Relaxed structures: Pm-3m FeNi3(100) on I4/mmm WSi2(001)

4 cells of FeNi3(100) on 5 of WSi2(001), with [001] along [120]; the film is strained by +2.2% and +2.2% in the plane and −2.4% along its normal. The learned potential PET-MAD placed the film on the substrate, for up to three pairs of terminations. DFT then relaxed up to 6 Å on each side of the interface, with the rest of the substrate held and the rest of the film rigid, and the same atoms of each slab alone.

The interface (16 Fe, 48 Ni, 30 Si and 15 W atoms), relaxed in r2SCAN+rVV10:
109
Lattice="3.2036 6.4072 0 -6.4072 3.2036 0 0 0 38.4" pbc="T T F"
Si -1.596 1.6 7.16
Si -4.8 4.804 7.16
Si -1.596 4.804 7.16
Si 1.607 4.804 7.16
Si -1.596 8.007 7.16
W -6.405 3.203 8.436
W -3.201 3.203 8.436
W 0.003 3.203 8.436
W -3.201 6.407 8.436
W 0.003 6.407 8.436
Si -1.598 1.6 9.687
Si -4.802 4.804 9.687
Si -1.598 4.804 9.687
Si 1.605 4.804 9.687
Si -1.598 8.007 9.687
Si -6.406 3.203 10.992
Si -3.202 3.203 10.992
Si 0.001 3.203 10.992
Si -3.202 6.406 10.992
Si 0.001 6.406 10.992
W -1.602 1.602 12.282
W -4.805 4.805 12.282
W -1.602 4.805 12.282
W 1.602 4.805 12.282
W -1.602 8.009 12.282
Si -3.203 3.211 13.583
Si 0.009 3.202 13.581
Si -3.205 6.406 13.559
Si -0.006 6.404 13.581
Si -3.201 9.603 13.581
Si -1.6 1.599 14.887
Si -4.825 4.798 14.904
Si -1.597 4.782 14.9
Si 1.601 4.828 14.9
Si -1.575 8.008 14.897
W -3.204 6.409 16.111
W -3.203 3.197 16.197
W 0.002 3.208 16.186
W 0.001 6.401 16.192
W -3.192 9.602 16.186
Si -1.562 1.578 17.361
Si 1.671 4.694 17.439
Si -4.696 4.895 17.445
Si -1.694 4.9 17.43
Si -1.695 7.931 17.426
Fe -4.852 3.227 19.107
Fe -0.042 4.852 19.111
Fe -3.241 6.469 19.107
Ni 0.685 2.495 19.241
Ni 2.38 5.753 19.244
Ni -2.511 4.016 19.284
Ni -0.787 7.214 19.298
Fe -1.685 1.697 19.55
Ni 1.566 4.08 20.914
Ni -4.085 4.881 20.919
Ni -1.669 5.646 20.928
Ni -2.45 8.056 20.923
Ni 0.008 0.85 20.973
Ni -3.339 2.483 21.005
Ni -0.832 3.337 20.988
Ni 0.741 6.398 20.99
Fe -1.654 1.662 22.637
Fe -3.259 6.465 22.633
Ni 0.757 2.477 22.666
Fe -4.868 3.27 22.688
Ni -2.47 4.076 22.669
Fe -0.052 4.868 22.688
Ni 2.362 5.654 22.667
Ni -0.869 7.255 22.669
Ni -0.055 0.862 24.373
Ni -3.259 2.463 24.373
Ni -0.856 3.264 24.373
Ni 1.546 4.065 24.373
Ni -4.06 4.866 24.373
Ni -1.657 5.667 24.373
Ni 0.745 6.468 24.373
Ni -2.458 8.07 24.373
Fe -1.657 1.663 26.083
Ni 0.745 2.463 26.083
Fe -4.861 3.264 26.083
Ni -2.458 4.065 26.083
Fe -0.055 4.866 26.083
Ni 2.347 5.667 26.083
Fe -3.259 6.468 26.083
Ni -0.856 7.269 26.083
Ni -0.055 0.862 27.793
Ni -3.259 2.463 27.793
Ni -0.856 3.264 27.793
Ni 1.546 4.065 27.793
Ni -4.06 4.866 27.793
Ni -1.657 5.667 27.793
Ni 0.745 6.468 27.793
Ni -2.458 8.07 27.793
Fe -1.657 1.663 29.503
Ni 0.745 2.463 29.503
Fe -4.861 3.264 29.503
Ni -2.458 4.065 29.503
Fe -0.055 4.866 29.503
Ni 2.347 5.667 29.503
Fe -3.259 6.468 29.503
Ni -0.856 7.269 29.503
Ni -0.055 0.862 31.213
Ni -3.259 2.463 31.213
Ni -0.856 3.264 31.213
Ni 1.546 4.065 31.213
Ni -4.06 4.866 31.213
Ni -1.657 5.667 31.213
Ni 0.745 6.468 31.213
Ni -2.458 8.07 31.213

The strained slab of Pm-3m FeNi3(100) alone (16 Fe and 48 Ni atoms), relaxed in r2SCAN+rVV10:
64
Lattice="3.2036 6.4072 0 -6.4072 3.2036 0 0 0 25.6" pbc="T T F"
Fe -1.654 1.656 6.796
Fe -4.857 3.258 6.796
Fe -0.052 4.86 6.796
Fe -3.256 6.462 6.796
Ni 0.749 2.457 6.884
Ni -2.455 4.059 6.884
Ni 2.351 5.661 6.884
Ni -0.853 7.263 6.884
Ni -0.052 0.855 8.519
Ni -3.256 2.457 8.519
Ni -0.853 3.258 8.519
Ni 1.55 4.059 8.519
Ni -4.057 4.86 8.519
Ni -1.654 5.661 8.519
Ni 0.749 6.462 8.519
Ni -2.455 8.063 8.519
Fe -1.654 1.656 10.227
Ni 0.749 2.457 10.236
Fe -4.857 3.258 10.227
Ni -2.455 4.059 10.236
Fe -0.052 4.86 10.227
Ni 2.351 5.661 10.236
Fe -3.256 6.462 10.227
Ni -0.853 7.263 10.236
Ni -0.052 0.855 11.945
Ni -3.256 2.457 11.945
Ni -0.853 3.258 11.945
Ni 1.55 4.059 11.945
Ni -4.057 4.86 11.945
Ni -1.654 5.661 11.945
Ni 0.749 6.462 11.945
Ni -2.455 8.063 11.945
Fe -1.654 1.656 13.655
Ni 0.749 2.457 13.655
Fe -4.857 3.258 13.655
Ni -2.455 4.059 13.655
Fe -0.052 4.86 13.655
Ni 2.351 5.661 13.655
Fe -3.256 6.462 13.655
Ni -0.853 7.263 13.655
Ni -0.052 0.855 15.365
Ni -3.256 2.457 15.365
Ni -0.853 3.258 15.365
Ni 1.55 4.059 15.365
Ni -4.057 4.86 15.365
Ni -1.654 5.661 15.365
Ni 0.749 6.462 15.365
Ni -2.455 8.063 15.365
Fe -1.654 1.656 17.075
Ni 0.749 2.457 17.075
Fe -4.857 3.258 17.075
Ni -2.455 4.059 17.075
Fe -0.052 4.86 17.075
Ni 2.351 5.661 17.075
Fe -3.256 6.462 17.075
Ni -0.853 7.263 17.075
Ni -0.052 0.855 18.785
Ni -3.256 2.457 18.785
Ni -0.853 3.258 18.785
Ni 1.55 4.059 18.785
Ni -4.057 4.86 18.785
Ni -1.654 5.661 18.785
Ni 0.749 6.462 18.785
Ni -2.455 8.063 18.785

The interface (16 Fe, 48 Ni, 30 Si and 15 W atoms), relaxed in r2SCAN+rVV10:
109
Lattice="3.2036 6.4072 0 -6.4072 3.2036 0 0 0 38.4" pbc="T T F"
Si -1.596 1.6 7.194
Si -4.8 4.804 7.194
Si -1.596 4.804 7.194
Si 1.607 4.804 7.194
Si -1.596 8.007 7.194
W -6.405 3.203 8.471
W -3.201 3.203 8.471
W 0.003 3.203 8.471
W -3.201 6.407 8.471
W 0.003 6.407 8.471
Si -1.598 1.6 9.722
Si -4.802 4.804 9.722
Si -1.598 4.804 9.722
Si 1.605 4.804 9.722
Si -1.598 8.007 9.722
Si -6.406 3.203 11.027
Si -3.202 3.203 11.027
Si 0.001 3.203 11.027
Si -3.202 6.406 11.027
Si 0.001 6.406 11.027
W -1.602 1.602 12.316
W -4.805 4.805 12.316
W -1.602 4.805 12.316
W 1.602 4.805 12.316
W -1.602 8.009 12.316
Si -0.003 0.01 13.614
Si -3.201 3.195 13.615
Si -0.01 3.201 13.614
Si -3.204 6.407 13.622
Si 0.009 6.41 13.615
Si -4.792 4.811 14.936
Si -1.608 4.82 14.937
Si 1.607 4.793 14.935
Si -1.616 8.003 14.935
Si -1.604 1.603 14.964
W -6.398 3.205 16.192
W -3.216 3.204 16.195
W -0.002 3.216 16.191
W -0.001 6.398 16.196
W -3.204 6.408 16.26
Si -1.629 4.686 17.445
Si -4.927 4.837 17.443
Si 1.622 4.915 17.436
Si -1.493 7.992 17.439
Si -1.59 1.599 17.582
Ni 0.07 0.832 19.084
Ni -3.242 2.344 19.076
Ni -0.825 3.25 19.078
Ni 0.867 6.345 19.082
Ni 1.592 3.832 19.288
Ni -3.813 4.76 19.275
Ni -1.542 5.761 19.298
Ni -2.539 8.034 19.31
Fe -1.582 1.594 20.847
Ni 0.792 2.33 20.924
Fe -4.78 3.199 20.888
Ni -2.319 3.965 20.925
Fe 0.023 4.796 20.888
Ni 2.358 5.629 20.929
Ni -0.747 7.263 20.93
Fe -3.186 6.393 20.974
Ni 0.007 0.781 22.638
Ni -3.169 2.406 22.639
Ni -0.769 3.182 22.637
Ni 1.61 3.994 22.636
Ni -3.983 4.785 22.637
Ni -1.569 5.599 22.635
Ni 0.81 6.412 22.64
Ni -2.384 8.012 22.634
Fe -1.581 1.593 24.339
Ni 0.822 2.394 24.339
Fe -4.785 3.195 24.339
Ni -2.382 3.996 24.339
Fe 0.021 4.797 24.339
Ni 2.423 5.598 24.339
Fe -3.183 6.399 24.339
Ni -0.78 7.2 24.339
Ni 0.021 0.792 26.049
Ni -3.183 2.394 26.049
Ni -0.78 3.195 26.049
Ni 1.623 3.996 26.049
Ni -3.984 4.797 26.049
Ni -1.581 5.598 26.049
Ni 0.822 6.399 26.049
Ni -2.382 8.001 26.049
Fe -1.581 1.593 27.759
Ni 0.822 2.394 27.759
Fe -4.785 3.195 27.759
Ni -2.382 3.996 27.759
Fe 0.021 4.797 27.759
Ni 2.423 5.598 27.759
Fe -3.183 6.399 27.759
Ni -0.78 7.2 27.759
Ni 0.021 0.792 29.469
Ni -3.183 2.394 29.469
Ni -0.78 3.195 29.469
Ni 1.623 3.996 29.469
Ni -3.984 4.797 29.469
Ni -1.581 5.598 29.469
Ni 0.822 6.399 29.469
Ni -2.382 8.001 29.469
Fe -1.581 1.593 31.178
Ni 0.822 2.394 31.178
Fe -4.785 3.195 31.178
Ni -2.382 3.996 31.178
Fe 0.021 4.797 31.178
Ni 2.423 5.598 31.178
Fe -3.183 6.399 31.178
Ni -0.78 7.2 31.178

The strained slab of Pm-3m FeNi3(100) alone (16 Fe and 48 Ni atoms), relaxed in r2SCAN+rVV10:
64
Lattice="3.2036 6.4072 0 -6.4072 3.2036 0 0 0 25.6" pbc="T T F"
Ni 0.019 0.791 6.897
Ni -3.184 2.392 6.897
Ni -0.782 3.194 6.897
Ni 1.621 3.994 6.897
Ni -3.985 4.795 6.897
Ni -1.583 5.596 6.897
Ni 0.82 6.397 6.897
Ni -2.384 7.999 6.897
Fe -1.583 1.592 8.482
Ni 0.82 2.393 8.527
Fe -4.786 3.194 8.482
Ni -2.384 3.994 8.527
Fe 0.019 4.795 8.482
Ni 2.422 5.596 8.527
Fe -3.184 6.397 8.482
Ni -0.782 7.198 8.527
Ni 0.019 0.791 10.241
Ni -3.184 2.393 10.241
Ni -0.782 3.194 10.241
Ni 1.621 3.994 10.241
Ni -3.985 4.795 10.241
Ni -1.583 5.596 10.241
Ni 0.82 6.397 10.241
Ni -2.384 7.999 10.241
Fe -1.583 1.592 11.945
Ni 0.82 2.393 11.945
Fe -4.786 3.194 11.945
Ni -2.384 3.994 11.945
Fe 0.019 4.795 11.945
Ni 2.422 5.596 11.945
Fe -3.184 6.397 11.945
Ni -0.782 7.198 11.945
Ni 0.019 0.791 13.655
Ni -3.184 2.393 13.655
Ni -0.782 3.194 13.655
Ni 1.621 3.994 13.655
Ni -3.985 4.795 13.655
Ni -1.583 5.596 13.655
Ni 0.82 6.397 13.655
Ni -2.384 7.999 13.655
Fe -1.583 1.592 15.365
Ni 0.82 2.393 15.365
Fe -4.786 3.194 15.365
Ni -2.384 3.994 15.365
Fe 0.019 4.795 15.365
Ni 2.422 5.596 15.365
Fe -3.184 6.397 15.365
Ni -0.782 7.198 15.365
Ni 0.019 0.791 17.075
Ni -3.184 2.393 17.075
Ni -0.782 3.194 17.075
Ni 1.621 3.994 17.075
Ni -3.985 4.795 17.075
Ni -1.583 5.596 17.075
Ni 0.82 6.397 17.075
Ni -2.384 7.999 17.075
Fe -1.583 1.592 18.785
Ni 0.82 2.393 18.785
Fe -4.786 3.194 18.785
Ni -2.384 3.994 18.785
Fe 0.019 4.795 18.785
Ni 2.422 5.596 18.785
Fe -3.184 6.397 18.785
Ni -0.782 7.198 18.785
